Relaxed structures from a DFT study of BMe3 adsorbed on Si(100)-(2×1), with one OH and one H on each dimer, and every OH on the same side of the row

They can include metastable forms and reference structures, such as a clean host or a free molecule. Learned potentials proposed many of the starting structures, and made any amorphous part.

A slab (BC3H33O4Si56), relaxed in r2SCAN+rVV10 with the first 32 atoms held:
97
Lattice="10.8715 0 0 0 10.8715 0 0 0 32" pbc="T T F"
H 0.806 0.806 5.006
H 6.239 0.804 5
H 1.912 1.912 5.006
H 7.35 1.914 5
H 3.524 3.524 5.006
H 8.957 3.522 5
H 4.63 4.63 5.006
H 10.068 4.632 5
H 0.804 6.239 5
H 6.242 6.242 5.006
H 7.348 7.348 5.006
H 1.914 7.35 5
H 3.522 8.957 5
H 8.959 8.959 5.006
H 4.632 10.068 5
H 10.066 10.066 5.006
Si 0 0 5.928
Si 5.436 0 5.928
Si 2.718 2.718 5.928
Si 8.154 2.718 5.928
Si 0 5.436 5.928
Si 5.436 5.436 5.928
Si 2.718 8.154 5.928
Si 8.154 8.154 5.928
Si 4.077 1.359 7.287
Si 9.513 1.359 7.287
Si 1.359 4.077 7.287
Si 6.795 4.077 7.287
Si 4.077 6.795 7.287
Si 9.513 6.795 7.287
Si 1.359 9.513 7.287
Si 6.795 9.513 7.287
Si 8.133 0.026 8.643
Si 5.46 2.707 8.644
Si 10.847 2.738 8.645
Si 8.169 5.406 8.643
Si 2.698 5.462 8.645
Si 0.032 8.136 8.642
Si 5.411 8.175 8.644
Si 2.732 10.844 8.644
Si 1.346 1.347 9.925
Si 4.085 4.091 9.928
Si 6.779 6.779 9.921
Si 9.529 9.525 9.914
Si 6.799 1.371 10.077
Si 9.506 4.071 10.08
Si 1.371 6.805 10.083
Si 4.067 9.504 10.08
Si 2.744 2.689 11.208
Si 8.194 8.117 11.188
Si 10.862 0.003 11.28
Si 5.421 5.45 11.288
Si 5.431 0.005 11.448
Si 8.153 2.717 11.499
Si 0.007 5.434 11.453
Si 2.725 8.152 11.512
Si 1.436 3.981 12.645
Si 6.889 9.423 12.607
Si 4.016 1.421 12.724
Si 6.722 4.148 12.748
Si 9.461 6.856 12.713
Si 9.565 1.293 12.791
Si 4.128 6.727 12.821
Si 1.294 9.589 12.755
Si 2.215 0.526 13.946
Si 0.516 2.25 13.949
Si 7.678 5.939 13.943
Si 6.004 7.682 13.905
Si 10.371 8.645 13.946
Si 8.614 10.309 13.924
Si 4.93 3.209 13.953
Si 3.165 4.869 13.96
H 8.065 5.601 15.342
H 2.588 0.202 15.353
H 5.287 2.823 15.35
H 10.706 8.271 15.353
O 5.744 8.369 15.446
O 7.891 10.506 15.427
O 0.105 2.756 15.474
O 2.472 5.077 15.457
H 3.014 7.725 15.454
H 6.344 9.1 15.677
H 0.675 3.448 15.831
H 5.119 5.665 15.952
H 8.403 0.043 16.131
H 2.971 5.596 16.099
C 3.325 8.1 16.439
H 3.126 9.175 16.437
B 4.846 7.77 16.834
C 5.255 6.216 16.895
H 6.298 6.062 17.184
H 2.631 7.664 17.169
H 4.65 5.692 17.646
H 5.286 9.744 17.851
C 5.451 8.672 18.008
H 6.523 8.511 18.17
H 4.958 8.425 18.954

A slab (BC3H33O4Si56), relaxed in r2SCAN+rVV10 with the first 32 atoms held:
97
Lattice="10.8715 0 0 0 10.8715 0 0 0 32" pbc="T T F"
H 0.806 0.806 5.006
H 6.239 0.804 5
H 1.912 1.912 5.006
H 7.35 1.914 5
H 3.524 3.524 5.006
H 8.957 3.522 5
H 4.63 4.63 5.006
H 10.068 4.632 5
H 0.804 6.239 5
H 6.242 6.242 5.006
H 7.348 7.348 5.006
H 1.914 7.35 5
H 3.522 8.957 5
H 8.959 8.959 5.006
H 4.632 10.068 5
H 10.066 10.066 5.006
Si 0 0 5.928
Si 5.436 0 5.928
Si 2.718 2.718 5.928
Si 8.154 2.718 5.928
Si 0 5.436 5.928
Si 5.436 5.436 5.928
Si 2.718 8.154 5.928
Si 8.154 8.154 5.928
Si 4.077 1.359 7.287
Si 9.513 1.359 7.287
Si 1.359 4.077 7.287
Si 6.795 4.077 7.287
Si 4.077 6.795 7.287
Si 9.513 6.795 7.287
Si 1.359 9.513 7.287
Si 6.795 9.513 7.287
Si 8.129 0.022 8.644
Si 5.447 2.689 8.643
Si 10.851 2.743 8.647
Si 8.19 5.417 8.641
Si 2.693 5.457 8.645
Si 0.016 8.123 8.642
Si 5.414 8.179 8.643
Si 2.742 10.864 8.647
Si 1.369 1.38 9.937
Si 4.056 4.059 9.924
Si 6.813 6.806 9.91
Si 9.503 9.499 9.917
Si 6.787 1.357 10.077
Si 9.527 4.086 10.087
Si 1.347 6.784 10.081
Si 4.082 9.525 10.076
Si 5.483 5.391 11.18
Si 0.031 10.833 11.203
Si 2.694 2.747 11.308
Si 8.144 8.161 11.27
Si 2.713 8.156 11.445
Si 5.434 0.005 11.495
Si 8.159 2.715 11.453
Si 0.01 5.431 11.521
Si 9.592 1.254 12.63
Si 4.175 6.697 12.587
Si 4.002 1.435 12.748
Si 6.74 4.135 12.72
Si 9.442 6.873 12.743
Si 1.299 9.567 12.728
Si 6.855 9.458 12.779
Si 1.407 4.023 12.867
Si 3.302 4.988 13.942
Si 7.646 5.936 13.941
Si 5.896 7.606 13.896
Si 2.214 0.489 13.951
Si 0.435 2.134 13.961
Si 4.956 3.217 13.954
Si 10.371 8.666 13.95
Si 8.678 10.402 13.951
H 5.353 2.841 15.34
H 10.747 8.303 15.349
H 2.571 0.11 15.351
H 7.982 5.573 15.351
O 3.131 5.776 15.449
O 5.149 7.835 15.383
O 8.274 0.053 15.469
O 10.578 2.27 15.45
H 3.723 6.551 15.529
H 8.853 0.748 15.809
H 0.23 2.706 16.139
H 5.661 8.195 16.114
H 2.252 3.235 16.308
H 0.893 4.407 16.382
C 1.798 4.051 16.889
B 2.807 5.274 17.124
H 4.716 4.037 17.21
H 1.212 6.88 17.217
H 4.966 5.736 17.627
C 4.255 4.904 17.692
C 2.146 6.602 17.716
H 2.813 7.471 17.674
H 1.499 3.628 17.854
H 4.171 4.661 18.757
H 1.909 6.454 18.776

A slab (BC3H33O4Si56), relaxed in r2SCAN+rVV10 with the first 32 atoms held:
97
Lattice="10.8715 0 0 0 10.8715 0 0 0 32" pbc="T T F"
H 0.806 0.806 5.006
H 6.239 0.804 5
H 1.912 1.912 5.006
H 7.35 1.914 5
H 3.524 3.524 5.006
H 8.957 3.522 5
H 4.63 4.63 5.006
H 10.068 4.632 5
H 0.804 6.239 5
H 6.242 6.242 5.006
H 7.348 7.348 5.006
H 1.914 7.35 5
H 3.522 8.957 5
H 8.959 8.959 5.006
H 4.632 10.068 5
H 10.066 10.066 5.006
Si 0 0 5.928
Si 5.436 0 5.928
Si 2.718 2.718 5.928
Si 8.154 2.718 5.928
Si 0 5.436 5.928
Si 5.436 5.436 5.928
Si 2.718 8.154 5.928
Si 8.154 8.154 5.928
Si 4.077 1.359 7.287
Si 9.513 1.359 7.287
Si 1.359 4.077 7.287
Si 6.795 4.077 7.287
Si 4.077 6.795 7.287
Si 9.513 6.795 7.287
Si 1.359 9.513 7.287
Si 6.795 9.513 7.287
Si 8.133 0.024 8.643
Si 5.46 2.701 8.644
Si 10.848 2.739 8.644
Si 8.172 5.412 8.645
Si 2.697 5.46 8.642
Si 0.026 8.135 8.644
Si 5.412 8.176 8.643
Si 2.737 10.847 8.644
Si 1.352 1.353 9.923
Si 4.081 4.086 9.922
Si 6.784 6.789 9.923
Si 9.517 9.518 9.921
Si 6.801 1.365 10.078
Si 9.509 4.072 10.08
Si 1.364 6.797 10.079
Si 4.076 9.511 10.08
Si 2.735 2.702 11.222
Si 8.168 8.136 11.22
Si 5.434 5.435 11.265
Si 0 10.868 11.26
Si 5.444 0 11.464
Si 8.158 2.715 11.492
Si 0.005 5.429 11.464
Si 2.727 8.147 11.486
Si 4.022 1.428 12.716
Si 1.44 3.992 12.688
Si 6.727 4.144 12.742
Si 9.447 6.85 12.711
Si 6.875 9.431 12.686
Si 1.298 9.574 12.733
Si 9.581 1.285 12.761
Si 4.144 6.726 12.767
Si 2.229 0.506 13.92
Si 0.52 2.223 13.948
Si 4.928 3.219 13.95
Si 7.657 5.943 13.943
Si 10.368 8.639 13.924
Si 8.643 10.334 13.946
Si 3.195 4.914 13.958
Si 5.956 7.669 13.953
H 2.627 0.155 15.315
H 5.288 2.837 15.349
H 8.037 5.585 15.343
H 10.707 8.244 15.322
O 0.076 2.652 15.493
O 2.612 5.221 15.485
O 5.517 8.144 15.486
O 8.066 10.629 15.484
H 2.441 8.322 15.844
H 0.616 3.339 15.899
H 2.889 6.033 15.925
H 6.094 8.807 15.881
H 8.664 0.211 16.087
H 0.573 0.254 16.938
C 2.37 8.209 16.938
H 1.549 7.512 17.124
H 3.324 7.785 17.264
H 10.723 9.554 17.352
H 4.236 10.338 17.387
B 2.11 9.658 17.49
C 0.657 10.248 17.593
H 3.144 0.722 18.027
C 3.329 10.519 17.97
H 0.486 10.644 18.602
H 3.566 10.182 18.99
